Relaxed crystal structures

MgAuInSe3 (Cm), relaxed in r2SCAN+rVV10:
{"group": "Cm", "cell": {"a": 14.018, "b": 4.311, "c": 5.883, "beta": 114.5}, "sites": [["Au", "2a", 0, 0, 0], ["Mg", "2a", 0.3674, 0, 0.3179], ["In", "2a", 0.7, 0, 0.6586], ["Se", "2a", 0.196, 0, 0.9119], ["Se", "2a", 0.5337, 0, 0.2453], ["Se", "2a", 0.8622, 0, 0.5514]]}

CaAgInSe3 (Cm), relaxed in r2SCAN+rVV10:
{"group": "Cm", "cell": {"a": 14.57, "b": 4.357, "c": 6.261, "beta": 115.3}, "sites": [["Ag", "2a", 0, 0, 0], ["Ca", "2a", 0.3306, 0, 0.3204], ["In", "2a", 0.659, 0, 0.6337], ["Se", "2a", 0.1546, 0, 0.8743], ["Se", "2a", 0.5048, 0, 0.2365], ["Se", "2a", 0.829, 0, 0.5999]]}

AgMgInS3 (Cm), relaxed in r2SCAN+rVV10:
{"group": "Cm", "cell": {"a": 13.5, "b": 4.038, "c": 5.772, "beta": 115.55}, "sites": [["Ag", "2a", 0, 0, 0], ["Mg", "2a", 0.3381, 0, 0.3454], ["In", "2a", 0.666, 0, 0.6584], ["S", "2a", 0.1746, 0, 0.9253], ["S", "2a", 0.4985, 0, 0.2651], ["S", "2a", 0.8296, 0, 0.5721]]}

MgAuInSe3 (P1), relaxed in r2SCAN+rVV10:
{"group": "P1", "cell": {"a": 7.438, "b": 4.25, "c": 5.739, "alpha": 90.07, "beta": 111.97, "gamma": 107.33}, "sites": [["Au", "1a", 0, 0.07, 0], ["Mg", "1a", 0.7969, 0.2257, 0.3648], ["In", "1a", 0.44, 0.5706, 0.7198], ["Se", "1a", 0.4408, 0.0774, 0.9886], ["Se", "1a", 0.1272, 0.5485, 0.3157], ["Se", "1a", 0.7617, 0.713, 0.6033]]}
